Relaxed structures: R-3m NaHoS2(0001) on R-3 CrGeTe3(0001)

6 cells of NaHoS2(0001) on 2 of CrGeTe3(0001), with [1-100] along [2-1-10]; the film is strained by +0.9% and +0.9% in the plane and −0.7% along its normal. The learned potential PET-MAD placed the film on the substrate, for up to three pairs of terminations. DFT then relaxed up to 6 Å on each side of the interface, with the rest of the substrate held and the rest of the film rigid, and the same atoms of each slab alone.

The interface (16 Cr, 16 Ge, 18 Ho, 18 Na, 36 S and 48 Te atoms), relaxed in r2SCAN+rVV10:
152
Lattice="6.8752 0 0 0 11.9082 0 0 0 60.48" pbc="T T F"
Te 2.152 0.202 7.429
Te 5.625 1.763 7.429
Te 2.536 3.99 7.429
Te 5.59 6.156 7.429
Te 2.187 7.717 7.429
Te 5.974 9.944 7.429
Ge 0 3.969 7.963
Ge 3.438 9.924 7.963
Cr 3.438 1.985 9.133
Cr 0 7.939 9.133
Cr 0 0 9.177
Cr 3.438 5.954 9.177
Ge 0 3.969 10.346
Ge 3.438 9.924 10.346
Te 4.688 0.222 10.881
Te 1.286 1.783 10.881
Te 4.339 3.949 10.881
Te 1.25 6.176 10.881
Te 4.723 7.737 10.881
Te 0.901 9.903 10.881
Te 5.974 2.005 14.36
Te 2.152 4.171 14.36
Te 5.625 5.732 14.36
Te 2.536 7.959 14.36
Te 5.59 10.125 14.36
Te 2.187 11.686 14.36
Ge 3.438 1.985 14.894
Ge 0 7.939 14.894
Cr 0 0 16.064
Cr 0 3.969 16.108
Cr 3.438 5.954 16.064
Cr 3.438 9.924 16.108
Ge 3.438 1.985 17.277
Ge 0 7.939 17.277
Te 0.901 1.964 17.812
Te 4.688 4.191 17.812
Te 1.286 5.753 17.812
Te 4.339 7.918 17.812
Te 1.25 10.145 17.812
Te 4.723 11.707 17.812
Te 2.536 0.02 21.291
Te 5.59 2.186 21.291
Te 2.187 3.748 21.291
Te 5.974 5.974 21.291
Te 2.152 8.14 21.291
Te 5.625 9.702 21.291
Ge 0 0 21.825
Ge 3.438 5.954 21.825
Cr 3.438 1.985 23.039
Cr 0 3.969 22.995
Cr 0 7.939 23.039
Cr 3.438 9.924 22.995
Ge 0 0 24.208
Ge 3.438 5.954 24.208
Te 1.25 2.207 24.743
Te 4.723 3.768 24.743
Te 0.901 5.934 24.743
Te 4.688 8.161 24.743
Te 1.286 9.722 24.743
Te 4.339 11.888 24.743
Te 2.156 0.204 28.223
Te 5.623 1.764 28.225
Te 2.533 3.983 28.225
Te 5.604 6.163 28.224
Te 2.179 7.724 28.22
Te 5.973 9.936 28.23
Ge 0.001 3.969 28.766
Ge 3.433 9.924 28.753
Cr 3.445 1.98 29.933
Cr 6.869 7.947 29.944
Cr 3.447 5.961 29.953
Cr 6.867 11.9 29.966
Ge 3.46 9.924 31.133
Ge 6.863 3.97 31.157
Te 4.697 0.22 31.714
Te 1.277 1.781 31.661
Te 4.335 3.962 31.66
Te 1.264 6.167 31.661
Te 4.714 7.728 31.714
Te 0.916 9.915 31.7
Na 2.31 0.003 34.22
Na 2.32 3.966 34.224
Na 2.308 7.93 34.22
S 3.477 1.982 35.627
S 0.057 3.967 35.644
S 3.477 5.951 35.627
S 3.477 9.92 35.604
S 0.055 7.935 35.661
S 0.056 11.906 35.659
Ho 1.174 1.981 37.139
Ho 4.659 3.966 37.091
Ho 1.173 5.952 37.139
Ho 4.658 7.936 37.09
Ho 1.172 9.92 37.136
Ho 4.659 11.905 37.09
S 5.762 1.982 38.614
S 2.36 3.966 38.615
S 5.762 5.951 38.614
S 2.362 7.938 38.614
S 5.76 9.921 38.612
S 2.362 11.903 38.613
Na 3.489 1.982 40.37
Na 0.051 3.966 40.37
Na 3.489 5.951 40.37
Na 0.051 7.936 40.37
Na 3.489 9.921 40.37
Na 0.051 11.905 40.37
S 1.197 1.982 42.133
S 4.635 3.966 42.133
S 1.197 5.951 42.133
S 4.635 7.936 42.133
S 1.197 9.92 42.133
S 4.635 11.905 42.133
Ho 5.782 1.982 43.623
Ho 2.344 3.966 43.623
Ho 5.782 5.951 43.623
Ho 2.344 7.936 43.623
Ho 5.782 9.921 43.623
Ho 2.344 11.905 43.623
S 3.489 1.981 45.113
S 0.051 3.966 45.113
S 3.489 5.951 45.113
S 0.051 7.935 45.113
S 3.489 9.92 45.113
S 0.051 11.905 45.113
Na 1.197 1.982 46.876
Na 4.635 3.966 46.876
Na 1.197 5.951 46.876
Na 4.635 7.936 46.876
Na 1.197 9.921 46.876
Na 4.635 11.905 46.876
S 5.806 1.981 48.649
S 5.806 5.951 48.649
S 5.806 9.92 48.649
S 2.315 3.967 48.651
S 2.315 7.936 48.651
S 2.315 11.905 48.651
Ho 3.512 1.979 50.122
Ho 3.512 5.948 50.122
Ho 3.512 9.918 50.122
Ho 0.026 3.962 50.19
Ho 0.026 7.932 50.19
Ho 0.026 11.901 50.19
S 4.622 3.966 51.637
S 4.622 7.935 51.637
S 4.622 11.905 51.637
S 1.216 1.98 51.698
S 1.216 5.95 51.698
S 1.216 9.919 51.698
Na 2.374 3.965 53.042
Na 2.374 7.934 53.042
Na 2.374 11.904 53.042

The strained slab of R-3m NaHoS2(0001) alone (18 Ho, 18 Na and 36 S atoms), relaxed in r2SCAN+rVV10:
72
Lattice="6.8752 0 0 0 11.9082 0 0 0 32" pbc="T T F"
Na 2.308 3.967 6.612
Na 2.308 7.936 6.612
Na 2.309 11.906 6.612
S 3.475 1.982 7.954
S 0.061 3.967 8.013
S 3.475 5.952 7.954
S 0.061 7.936 8.013
S 3.475 9.921 7.953
S 0.061 11.906 8.013
Ho 4.663 3.967 9.446
Ho 4.662 7.936 9.446
Ho 4.662 11.906 9.447
Ho 1.173 1.982 9.506
Ho 1.173 5.951 9.507
Ho 1.172 9.921 9.505
S 5.757 1.982 10.965
S 2.368 3.967 10.967
S 5.757 5.952 10.965
S 2.368 7.937 10.967
S 5.757 9.921 10.964
S 2.368 11.906 10.967
Na 3.489 1.983 12.744
Na 0.051 3.968 12.744
Na 3.489 5.953 12.744
Na 0.051 7.937 12.744
Na 3.489 9.922 12.744
Na 0.051 11.907 12.744
S 1.197 1.983 14.507
S 4.635 3.968 14.507
S 1.197 5.953 14.507
S 4.635 7.937 14.507
S 1.197 9.922 14.507
S 4.635 11.907 14.507
Ho 5.782 1.983 15.997
Ho 2.344 3.968 15.997
Ho 5.782 5.953 15.997
Ho 2.344 7.937 15.997
Ho 5.782 9.922 15.997
Ho 2.344 11.907 15.997
S 3.489 1.983 17.487
S 0.051 3.967 17.487
S 3.489 5.952 17.487
S 0.051 7.937 17.487
S 3.489 9.922 17.487
S 0.051 11.906 17.487
Na 1.197 1.983 19.25
Na 4.635 3.968 19.25
Na 1.197 5.953 19.25
Na 4.635 7.937 19.25
Na 1.197 9.922 19.25
Na 4.635 11.907 19.25
S 2.316 -0.001 21.025
S 5.806 1.983 21.023
S 2.316 3.968 21.025
S 5.806 5.952 21.023
S 2.316 7.938 21.025
S 5.806 9.922 21.023
Ho 3.512 1.981 22.496
Ho 3.512 5.95 22.496
Ho 3.512 9.919 22.496
Ho 0.027 3.964 22.564
Ho 0.027 7.933 22.564
Ho 0.027 11.903 22.564
S 4.622 3.968 24.011
S 4.622 7.937 24.011
S 4.622 11.906 24.011
S 1.217 1.982 24.072
S 1.217 5.951 24.072
S 1.217 9.921 24.072
Na 2.374 3.966 25.416
Na 2.374 7.936 25.416
Na 2.374 11.905 25.416
